Relaxed crystal structures

CoFe3(PO4)4 (Pm), relaxed in r2SCAN+U:
{"group": "Pm", "cell": {"a": 4.805, "b": 5.815, "c": 9.789, "beta": 90.51}, "sites": [["Co", "1a", -0.0262, 0, 0.0121], ["Fe", "1a", 0.3828, 0, 0.5113], ["Fe", "1b", 0.4803, 0.5, 0.0563], ["Fe", "1b", 0.8857, 0.5, 0.5593], ["P", "1a", 0.53, 0, 0.1884], ["P", "1a", 0.8349, 0, 0.6925], ["P", "1b", 0.0385, 0.5, 0.8785], ["P", "1b", 0.3293, 0.5, 0.3778], ["O", "1a", 0.1445, 0, 0.6678], ["O", "1a", 0.2159, 0, 0.1616], ["O", "1a", 0.5839, 0, 0.341], ["O", "1a", 0.7779, 0, 0.8458], ["O", "1b", 0.0958, 0.5, 0.7261], ["O", "1b", 0.268, 0.5, 0.2261], ["O", "1b", 0.64, 0.5, 0.4043], ["O", "1b", 0.7282, 0.5, 0.903], ["O", "2c", 0.1888, 0.2945, 0.9508], ["O", "2c", 0.1829, 0.2948, 0.4528], ["O", "2c", 0.6767, 0.2059, 0.1165], ["O", "2c", 0.6849, 0.2047, 0.6188]]}

Ag2Co2In(PO4)3 (C2/c), relaxed in r2SCAN+U:
{"group": "C2/c", "cell": {"a": 12.025, "b": 12.805, "c": 6.545, "beta": 114.62}, "sites": [["Ag", "4b", 0.5, 0, 0], ["Ag", "4e", 0, 0.9834, 0.25], ["In", "4e", 0, 0.2669, 0.25], ["Co", "8f", 0.2826, 0.6599, 0.3791], ["P", "4e", 0, 0.7047, 0.25], ["P", "8f", 0.2319, 0.8888, 0.121], ["O", "8f", 0.4597, 0.7239, 0.5373], ["O", "8f", 0.1022, 0.6337, 0.2514], ["O", "8f", 0.3414, 0.6642, 0.1125], ["O", "8f", 0.1317, 0.3932, 0.3376], ["O", "8f", 0.2199, 0.8225, 0.3059], ["O", "8f", 0.3232, 0.4983, 0.3906]]}

TlCoPO4 (P21), relaxed in r2SCAN+U:
{"group": "P2_1", "cell": {"a": 8.759, "b": 5.49, "c": 8.829, "beta": 90.85}, "sites": [["Tl", "2a", 0.4949, 0.25, 0.8071], ["Tl", "2a", -0.0032, 0.2285, 0.6811], ["Co", "2a", 0.1706, 0.7685, 0.9299], ["Co", "2a", 0.3265, 0.2387, 0.4008], ["P", "2a", 0.1955, 0.2555, 0.0668], ["P", "2a", 0.3051, 0.738, 0.5998], ["O", "2a", 0.0369, 0.2112, -0.0062], ["O", "2a", 0.1815, 0.3216, 0.2353], ["O", "2a", 0.2787, 0.4615, 0.9818], ["O", "2a", 0.287, 1.0161, 0.0475], ["O", "2a", 0.465, 0.7537, 0.675], ["O", "2a", 0.1853, 0.8319, 0.7123], ["O", "2a", 0.2956, 0.8951, 0.4553], ["O", "2a", 0.2684, 0.4705, 0.5594]]}

PbCoSiO4 (P63), relaxed in r2SCAN+U:
{"group": "P6_3", "cell": {"a": 8.977, "c": 8.774}, "sites": [["Pb", "2a", 0, 0, 0.184], ["Pb", "2b", "1/3", "2/3", 0.2631], ["Pb", "2b", "2/3", "1/3", 0.2455], ["Co", "6c", 0.6775, 0.6616, 0.5181], ["Si", "6c", 0.6654, 0.9832, 0.4014], ["O", "6c", 0.7648, 0.9131, 0.5091], ["O", "6c", 0.463, 0.9006, 0.4507], ["O", "6c", 0.7636, 0.1939, 0.4058], ["O", "6c", 0.7461, 0.6591, 0.7288]]}

PbCoGeO4 (P63), relaxed in r2SCAN+U:
{"group": "P6_3", "cell": {"a": 9.193, "c": 8.813}, "sites": [["Pb", "2a", 0, 0, 0.184], ["Pb", "2b", "1/3", "2/3", 0.2656], ["Pb", "2b", "2/3", "1/3", 0.2394], ["Co", "6c", 0.6785, 0.6589, 0.5202], ["Ge", "6c", 0.6649, 0.9814, 0.406], ["O", "6c", 0.7695, 0.9057, 0.5189], ["O", "6c", 0.4528, 0.8942, 0.4611], ["O", "6c", 0.7693, 0.2024, 0.4012], ["O", "6c", 0.754, 0.6489, 0.7249]]}

BaPb2Co3Ge3O12 (P63), relaxed in r2SCAN+U:
{"group": "P6_3", "cell": {"a": 9.246, "c": 8.859}, "sites": [["Pb", "2a", 0, 0, 0.184], ["Pb", "2b", "1/3", "2/3", 0.2636], ["Ba", "2b", "2/3", "1/3", 0.2088], ["Co", "6c", 0.6808, 0.6537, 0.526], ["Ge", "6c", 0.6644, 0.9775, 0.4137], ["O", "6c", 0.7641, 0.8976, 0.5277], ["O", "6c", 0.4537, 0.8941, 0.4725], ["O", "6c", 0.7717, 0.1943, 0.4064], ["O", "6c", 0.7517, 0.6409, 0.7329]]}

BaPb2Co3Ge3O12 (P63), relaxed in r2SCAN+U:
{"group": "P6_3", "cell": {"a": 9.288, "c": 8.522}, "sites": [["Pb", "2a", 0, 0, 0.184], ["Ba", "2b", "1/3", "2/3", 0.196], ["Pb", "2b", "2/3", "1/3", 0.1966], ["Co", "6c", 0.6846, 0.6708, 0.5021], ["Ge", "6c", 0.6621, 0.9859, 0.4013], ["O", "6c", 0.7714, 0.9124, 0.5132], ["O", "6c", 0.4554, 0.8993, 0.4671], ["O", "6c", 0.7653, 0.2048, 0.397], ["O", "6c", 0.7497, 0.649, 0.7155]]}

Pb2ZnCoGe2O8 (P3), relaxed in r2SCAN+U:
{"group": "P3", "cell": {"a": 9.185, "c": 8.784}, "sites": [["Pb", "1a", 0, 0, 0.184], ["Pb", "1a", 0, 0, 0.6852], ["Pb", "1b", "1/3", "2/3", 0.2642], ["Pb", "1c", "2/3", "1/3", 0.768], ["Pb", "1c", "2/3", "1/3", 0.2375], ["Pb", "1b", "1/3", "2/3", 0.7399], ["Co", "3d", 0.6778, 0.6582, 0.5203], ["Zn", "3d", 0.3238, 0.3427, 0.0217], ["Ge", "3d", 0.6649, 0.9805, 0.4064], ["Ge", "3d", 0.3343, 0.0178, 0.9091], ["O", "3d", 0.7688, 0.9052, 0.5215], ["O", "3d", 0.228, 0.0967, 0.0157], ["O", "3d", 0.4524, 0.893, 0.4613], ["O", "3d", 0.5445, 0.1043, 0.9714], ["O", "3d", 0.7694, 0.2015, 0.4016], ["O", "3d", 0.2283, 0.7968, 0.9027], ["O", "3d", 0.7472, 0.6422, 0.7266], ["O", "3d", 0.2433, 0.3499, 0.2253]]}

PbCoSiO4 (P21), relaxed in r2SCAN+U:
{"group": "P2_1", "cell": {"a": 8.393, "b": 5.449, "c": 8.731, "beta": 91.52}, "sites": [["Pb", "2a", 0.4962, 0.25, 0.7865], ["Pb", "2a", -0.0036, 0.1202, 0.6991], ["Co", "2a", 0.1731, 0.7045, 0.9375], ["Co", "2a", 0.3116, 0.177, 0.4006], ["Si", "2a", 0.2055, 0.1938, 0.0571], ["Si", "2a", 0.2958, 0.6678, 0.5999], ["O", "2a", 0.0364, 0.1198, 0.9683], ["O", "2a", 0.1775, 0.3015, 0.2279], ["O", "2a", 0.2989, 0.3949, 0.9545], ["O", "2a", 0.3035, -0.0662, 0.066], ["O", "2a", 0.4728, 0.6507, 0.6837], ["O", "2a", 0.1748, 0.8, 0.7196], ["O", "2a", 0.2951, 0.8237, 0.4416], ["O", "2a", 0.2392, 0.3845, 0.5676]]}

PbCoGeO4 (P21), relaxed in r2SCAN+U:
{"group": "P2_1", "cell": {"a": 8.522, "b": 5.582, "c": 8.933, "beta": 91.16}, "sites": [["Pb", "2a", 0.4995, 0.25, 0.7842], ["Pb", "2a", 0.9985, 0.118, 0.7048], ["Co", "2a", 0.1763, 0.7016, 0.9382], ["Co", "2a", 0.3078, 0.17, 0.4017], ["Ge", "2a", 0.2041, 0.1927, 0.0583], ["Ge", "2a", 0.2974, 0.6618, 0.6009], ["O", "2a", 0.0261, 0.1034, 0.9661], ["O", "2a", 0.1774, 0.308, 0.238], ["O", "2a", 0.3005, 0.3993, 0.9453], ["O", "2a", 0.3037, 0.9165, 0.0677], ["O", "2a", 0.4839, 0.6449, 0.6905], ["O", "2a", 0.1704, 0.8034, 0.7269], ["O", "2a", 0.293, 0.8203, 0.4325], ["O", "2a", 0.2447, 0.3594, 0.5742]]}

TlPbCo2GeO4(PO4) (P21), relaxed in r2SCAN+U:
{"group": "P2_1", "cell": {"a": 8.398, "b": 5.69, "c": 8.926, "beta": 91.39}, "sites": [["Tl", "2a", 0.4938, 0.21, 0.7751], ["Pb", "2a", 0.9926, 0.0981, 0.7102], ["Co", "2a", 0.1914, 0.6765, 0.9427], ["Co", "2a", 0.3147, 0.2077, 0.4126], ["Ge", "2a", 0.2002, 0.1722, 0.0595], ["P", "2a", 0.2863, 0.7033, 0.5932], ["O", "2a", 0.0171, 0.0914, 0.9687], ["O", "2a", 0.1763, 0.296, 0.2397], ["O", "2a", 0.2986, 0.3728, 0.9471], ["O", "2a", 0.2973, 0.9018, 0.076], ["O", "2a", 0.4616, 0.6832, 0.6422], ["O", "2a", 0.1868, 0.7854, 0.7292], ["O", "2a", 0.2555, 0.8855, 0.4684], ["O", "2a", 0.224, 0.4617, 0.5392]]}

TlCoAsO4 (P21), relaxed in r2SCAN+U:
{"group": "P2_1", "cell": {"a": 8.961, "b": 5.641, "c": 8.977, "beta": 90.99}, "sites": [["Tl", "2a", 0.4998, 0.25, 0.8082], ["Tl", "2a", 0.9992, 0.2168, 0.6787], ["Co", "2a", 0.1703, 0.7702, 0.9318], ["Co", "2a", 0.3224, 0.2332, 0.3996], ["As", "2a", 0.1931, 0.2555, 0.0641], ["As", "2a", 0.3091, 0.7334, 0.6018], ["O", "2a", 0.0258, 0.1898, 0.9815], ["O", "2a", 0.1755, 0.3335, 0.2447], ["O", "2a", 0.2817, 0.4711, 0.9693], ["O", "2a", 0.2914, -0.0003, 0.048], ["O", "2a", 0.4789, 0.7587, 0.6863], ["O", "2a", 0.1779, 0.8399, 0.7178], ["O", "2a", 0.2981, 0.8919, 0.4419], ["O", "2a", 0.2729, 0.4435, 0.5665]]}

PbCoSiO4 (Cc), relaxed in r2SCAN+U:
{"group": "Cc", "cell": {"a": 5.141, "b": 9.306, "c": 8.462, "beta": 90.03}, "sites": [["Pb", "4a", 0.97, 0.9747, 0.25], ["Co", "4a", -0.0018, 0.6753, 0.9415], ["Si", "4a", 0.0075, 0.3294, 0.0444], ["O", "4a", 0.1215, 0.4798, -0.0248], ["O", "4a", 0.1153, 0.1934, 0.9403], ["O", "4a", 0.6907, 0.3256, 0.0549], ["O", "4a", 0.1332, 0.3148, 0.2224]]}
